Relaxed structures: Pm-3m MgPd(110) on P42/mnm GeO2(110)

4 cells of MgPd(110) on 3 of GeO2(110), with [001] along [1-10]; the film is strained by −1.0% and −2.9% in the plane and +1.4% along its normal. The learned potential PET-MAD placed the film on the substrate, for up to three pairs of terminations. DFT then relaxed up to 6 Å on each side of the interface, with the rest of the substrate held and the rest of the film rigid, and the same atoms of each slab alone.

The interface (36 Ge, 24 Mg, 72 O and 24 Pd atoms), relaxed in r2SCAN+rVV10:
156
Lattice="0 6.2219 0 -8.6258 0 0 0 0 44.8" pbc="T T F"
O -5.753 0.003 6.787
O -2.878 0.003 6.787
O -0.003 0.003 6.787
O -7.189 1.957 7.885
O -4.314 1.957 7.885
O -1.438 1.957 7.885
O -7.19 4.259 7.876
O -4.315 4.259 7.876
O -1.44 4.259 7.876
Ge -7.191 6.22 7.862
Ge -4.315 6.22 7.862
Ge -1.44 6.22 7.862
Ge -5.752 3.109 8.172
Ge -2.877 3.109 8.172
Ge -0.002 3.109 8.172
O -5.75 6.217 9.227
O -2.875 6.217 9.227
O 0 6.217 9.227
O -5.751 3.111 9.969
O -2.876 3.111 9.969
O -0.001 3.111 9.969
Ge -5.751 6.221 11.099
Ge -2.876 6.221 11.099
Ge 0 6.221 11.099
O -7.189 1.223 11.153
O -4.313 1.223 11.153
O -1.438 1.223 11.153
Ge -7.188 3.11 11.208
Ge -4.313 3.11 11.208
Ge -1.438 3.11 11.208
O -7.188 4.997 11.157
O -4.313 4.997 11.157
O -1.438 4.997 11.157
O -5.751 3.111 12.365
O -2.875 3.111 12.365
O 0 3.111 12.365
O -5.751 0 13.056
O -2.875 0 13.056
O 0 0 13.056
Ge -7.188 0 14.266
Ge -4.313 0 14.266
Ge -1.438 0 14.266
O -7.188 1.901 14.266
O -4.313 1.901 14.266
O -1.438 1.901 14.266
Ge -5.751 3.111 14.266
Ge -2.875 3.111 14.266
Ge 0 3.111 14.266
O -7.188 4.321 14.266
O -4.313 4.321 14.266
O -1.438 4.321 14.266
O -5.751 0 15.476
O -2.875 0 15.476
O 0 0 15.476
O -5.751 3.111 16.166
O -2.875 3.111 16.166
O 0 3.111 16.166
Ge -5.751 0 17.377
Ge -2.875 0 17.377
Ge 0 0 17.377
O -7.188 1.21 17.377
O -4.313 1.21 17.377
O -1.438 1.21 17.377
Ge -7.188 3.111 17.377
Ge -4.313 3.111 17.377
Ge -1.438 3.111 17.377
O -7.188 5.012 17.377
O -4.313 5.012 17.377
O -1.438 5.012 17.377
O -5.751 3.111 18.587
O -2.875 3.111 18.587
O 0 3.111 18.587
O -5.751 0 19.277
O -2.875 0 19.277
O 0 0 19.277
Ge -7.188 0 20.422
Ge -4.258 0 20.52
Ge -1.492 0 20.52
O -7.188 1.901 20.515
O -4.324 1.907 20.502
O -1.426 1.906 20.502
Ge -5.749 3.111 20.498
Ge -2.875 3.111 20.495
Ge -0.002 3.111 20.498
O -7.188 4.321 20.515
O -4.324 4.315 20.502
O -1.426 4.315 20.502
O -8.621 0 21.686
O -5.755 0 21.686
O -2.875 0 21.704
O -8.615 3.112 22.449
O -5.761 3.112 22.448
O -2.875 3.112 22.39
Ge -5.735 0.001 23.481
Ge -0.015 0.001 23.481
Ge -4.304 3.112 23.623
Ge -1.446 3.112 23.623
O -7.188 1.192 23.709
Ge -7.187 3.112 23.727
O -7.188 5.032 23.709
O -4.382 1.203 23.853
O -1.368 1.203 23.852
O -4.382 5.021 23.855
O -1.367 5.021 23.854
Ge -2.874 0.002 24.483
O -2.875 3.112 24.793
O -5.725 3.112 24.949
O -0.024 3.112 24.948
Mg -5.081 1.591 26.366
Mg -0.666 1.591 26.367
Mg -5.08 4.634 26.365
Mg -0.666 4.635 26.366
Pd -7.186 0.002 26.921
Pd -2.874 0.002 26.878
Pd -2.873 3.113 27.003
Pd -7.186 3.113 27.11
Pd -5.013 0.002 28.866
Pd -0.734 0.002 28.866
Pd -5.028 3.113 28.924
Pd -0.719 3.113 28.924
Mg -7.186 1.535 29.086
Mg -2.874 1.564 29.064
Mg -7.186 4.691 29.086
Mg -2.874 4.662 29.064
Mg -5.027 1.555 31.207
Mg -0.72 1.555 31.207
Mg -5.027 4.671 31.207
Mg -0.72 4.671 31.207
Pd -7.187 0.002 31.267
Pd -2.874 0.002 31.281
Pd -7.187 3.113 31.282
Pd -2.874 3.113 31.282
Pd -5.031 0.002 33.494
Pd -0.718 0.002 33.494
Mg -7.188 1.558 33.494
Mg -2.874 1.558 33.494
Pd -5.031 3.113 33.494
Pd -0.718 3.113 33.494
Mg -7.188 4.668 33.494
Mg -2.874 4.668 33.494
Pd -7.19 0.003 35.739
Pd -2.877 0.003 35.739
Mg -5.034 1.557 35.703
Mg -0.721 1.557 35.703
Pd -7.19 3.114 35.739
Pd -2.877 3.114 35.739
Mg -5.034 4.668 35.703
Mg -0.721 4.668 35.703
Pd -5.039 0.005 37.82
Pd -0.726 0.005 37.82
Pd -5.039 3.116 37.82
Pd -0.726 3.116 37.82
Mg -7.194 1.562 38.094
Mg -2.881 1.562 38.094
Mg -7.194 4.673 38.094
Mg -2.881 4.673 38.094

The strained slab of Pm-3m MgPd(110) alone (24 Mg and 24 Pd atoms), relaxed in r2SCAN+rVV10:
48
Lattice="0 6.2219 0 -8.6258 0 0 0 0 25.6" pbc="T T F"
Mg -5.03 1.558 6.993
Mg -0.72 1.558 6.993
Mg -5.033 4.669 6.992
Mg -0.718 4.669 6.992
Pd -7.188 0.004 7.361
Pd -2.875 0.001 7.361
Pd -7.188 3.112 7.361
Pd -2.875 3.115 7.361
Pd -5.031 0.002 9.395
Pd -0.718 0.002 9.395
Pd -5.031 3.113 9.395
Pd -0.718 3.113 9.395
Mg -7.187 1.558 9.476
Mg -2.874 1.558 9.474
Mg -7.187 4.669 9.474
Mg -2.874 4.669 9.476
Pd -7.186 0.002 11.702
Pd -2.873 0.002 11.702
Mg -5.029 1.558 11.66
Mg -0.716 1.558 11.66
Pd -7.186 3.113 11.702
Pd -2.873 3.113 11.702
Mg -5.029 4.668 11.66
Mg -0.716 4.668 11.66
Pd -5.028 0.002 13.922
Pd -0.715 0.002 13.922
Mg -7.184 1.557 13.922
Mg -2.871 1.557 13.922
Pd -5.028 3.112 13.922
Pd -0.715 3.112 13.922
Mg -7.184 4.668 13.922
Mg -2.871 4.668 13.922
Mg -5.031 1.557 16.131
Mg -0.718 1.557 16.131
Mg -5.031 4.668 16.131
Mg -0.718 4.668 16.131
Pd -7.186 0.002 16.167
Pd -2.874 0.002 16.167
Pd -7.186 3.113 16.167
Pd -2.874 3.113 16.167
Pd -5.035 0.004 18.248
Pd -0.723 0.004 18.248
Pd -5.035 3.115 18.248
Pd -0.723 3.115 18.248
Mg -7.19 1.561 18.521
Mg -2.877 1.561 18.521
Mg -7.19 4.672 18.521
Mg -2.877 4.672 18.521
